Relaxed structures: InAs0.25P0.0625Sb0.6875/InAs0.0625P0.1875Sb0.75 on InP0.25Sb0.75(001)

Each layer is strained to the substrate's lattice, and an alloy is one quasirandom cell.

Bulk InAs0.25P0.0625Sb0.6875, strained in its (001) plane (4 As, 16 In, 1 P and 11 Sb atoms), relaxed in r2SCAN+rVV10:
32
Lattice="9.0043 0 0 0 9.0043 0 0 0 12.759" pbc="T T T"
In 4.492 4.554 0.606
In 4.431 8.956 0.69
In 0 4.504 0.848
In 0.112 9 0.931
Sb 2.326 4.507 2.382
Sb 6.671 4.509 2.378
As 2.345 8.995 2.375
Sb 6.698 8.997 2.373
In 2.366 2.155 3.941
In 6.638 2.246 4.03
In 2.359 6.845 3.953
In 6.644 6.758 4.042
Sb 0.018 2.234 5.554
As 4.479 2.235 5.551
Sb 0.019 6.769 5.554
As 4.478 6.768 5.553
In 4.498 0 7.013
In 4.484 4.502 6.993
In 0.009 4.508 7.219
In 9.001 8.998 7.246
Sb 2.326 4.513 8.783
Sb 6.672 4.512 8.783
Sb 2.328 8.995 8.784
Sb 6.669 8.995 8.784
In 6.634 2.239 10.448
In 2.367 2.252 10.426
In 2.408 6.754 10.464
In 6.589 6.768 10.485
Sb 0.013 2.229 11.983
As 4.485 2.236 12.004
Sb 0.012 6.774 11.977
P 4.484 6.772 11.991

Bulk InAs0.0625P0.1875Sb0.75, strained in its (001) plane (1 As, 16 In, 3 P and 12 Sb atoms), relaxed in r2SCAN+rVV10:
32
Lattice="9.0043 0 0 0 9.0043 0 0 0 12.7626" pbc="T T T"
In 4.489 4.499 0.577
In 4.435 0 0.657
In 9.003 4.521 0.829
In 0.112 8.982 0.911
As 2.344 8.968 2.346
Sb 6.701 8.977 2.349
Sb 2.321 4.522 2.359
Sb 6.672 4.535 2.353
In 2.284 2.145 3.86
In 6.736 2.251 3.951
In 2.398 6.84 3.981
In 6.596 6.762 4.069
P 4.477 6.774 5.54
Sb 0.028 2.235 5.561
Sb 4.484 2.242 5.57
Sb 0.013 6.77 5.555
In 4.484 4.656 7.034
In 4.499 8.861 7.055
In 0.01 4.508 7.234
In 9 8.999 7.26
Sb 2.327 4.526 8.812
Sb 6.673 4.526 8.811
Sb 2.327 8.983 8.812
Sb 6.67 8.982 8.814
In 6.576 2.239 10.478
In 2.42 2.251 10.456
In 2.402 6.755 10.493
In 6.592 6.767 10.515
Sb 0.011 2.23 11.977
P 4.483 2.235 12.002
Sb 0.01 6.774 11.971
P 4.483 6.767 12.009

A superlattice of the two layers (9 As, 48 In, 5 P and 34 Sb atoms), relaxed in r2SCAN:
96
Lattice="9.0043 0 0 0 9.0043 0 0 0 38.2825" pbc="T T T"
In 4.464 4.652 0.617
In 0.027 4.512 0.773
In 4.42 8.877 0.752
In 0.117 8.991 0.905
Sb 6.695 4.53 2.332
Sb 2.304 4.528 2.39
As 2.32 8.975 2.401
Sb 6.718 8.978 2.38
In 2.361 2.16 3.934
In 6.642 2.258 3.997
In 2.337 6.842 3.986
In 6.666 6.746 4.052
Sb 0.013 2.239 5.546
As 4.485 2.24 5.532
As 4.486 6.764 5.547
Sb 0.015 6.765 5.591
In 4.502 0.003 7.005
In 4.487 4.499 6.992
In 0.01 4.498 7.23
In 8.999 0.005 7.253
Sb 2.331 4.509 8.785
Sb 6.672 4.508 8.785
Sb 2.332 8.999 8.786
Sb 6.667 8.999 8.786
In 6.631 2.24 10.45
In 2.369 2.254 10.433
In 2.409 6.752 10.466
In 6.588 6.766 10.481
Sb 0.009 2.234 11.986
As 4.49 2.24 12.006
Sb 0.008 6.768 11.979
P 4.488 6.767 11.993
In 4.504 4.551 13.379
In 4.435 8.959 13.441
In 8.992 4.503 13.621
In 0.11 9 13.681
Sb 2.327 4.502 15.135
As 2.348 8.999 15.112
Sb 6.696 9.001 15.125
Sb 6.669 4.504 15.184
In 2.363 2.149 16.69
In 2.37 6.85 16.682
In 6.635 2.217 16.825
In 6.629 6.785 16.819
Sb 0.04 2.203 18.325
As 4.452 2.205 18.331
Sb 0.042 6.798 18.268
As 4.452 6.794 18.327
In 4.461 4.5 19.721
In 0.025 4.533 19.897
In 4.424 9 19.853
In 0.117 8.967 20.03
Sb 6.695 4.539 21.444
Sb 2.301 4.524 21.504
As 2.321 8.962 21.511
Sb 6.72 8.973 21.494
In 2.27 2.148 23.006
In 6.751 2.263 23.073
In 2.387 6.835 23.134
In 6.608 6.75 23.198
Sb 0.023 2.239 24.711
Sb 4.491 2.246 24.689
Sb 0.009 6.765 24.709
P 4.484 6.769 24.67
In 4.487 4.655 26.168
In 4.502 8.862 26.183
In 0.011 4.508 26.383
In 8.999 9 26.404
Sb 6.671 4.525 27.949
Sb 2.332 4.524 27.95
Sb 2.331 8.983 27.951
Sb 6.667 8.983 27.952
In 6.574 2.24 29.613
In 2.421 2.253 29.598
In 2.406 6.751 29.633
In 6.59 6.765 29.648
Sb 0.007 2.234 31.117
P 4.487 2.24 31.14
Sb 0.007 6.767 31.106
P 4.488 6.762 31.148
In 4.438 0 32.548
In 4.501 4.499 32.49
In 8.991 4.523 32.741
In 0.11 8.979 32.8
As 2.345 8.964 34.224
Sb 6.7 8.973 34.241
Sb 2.323 4.527 34.252
Sb 6.671 4.539 34.299
In 2.28 2.141 35.73
In 6.741 2.225 35.87
In 2.409 6.847 35.869
In 6.579 6.792 36.002
Sb 0.035 6.799 37.435
Sb 0.055 2.205 37.452
Sb 4.461 2.217 37.466
P 4.45 6.808 37.468
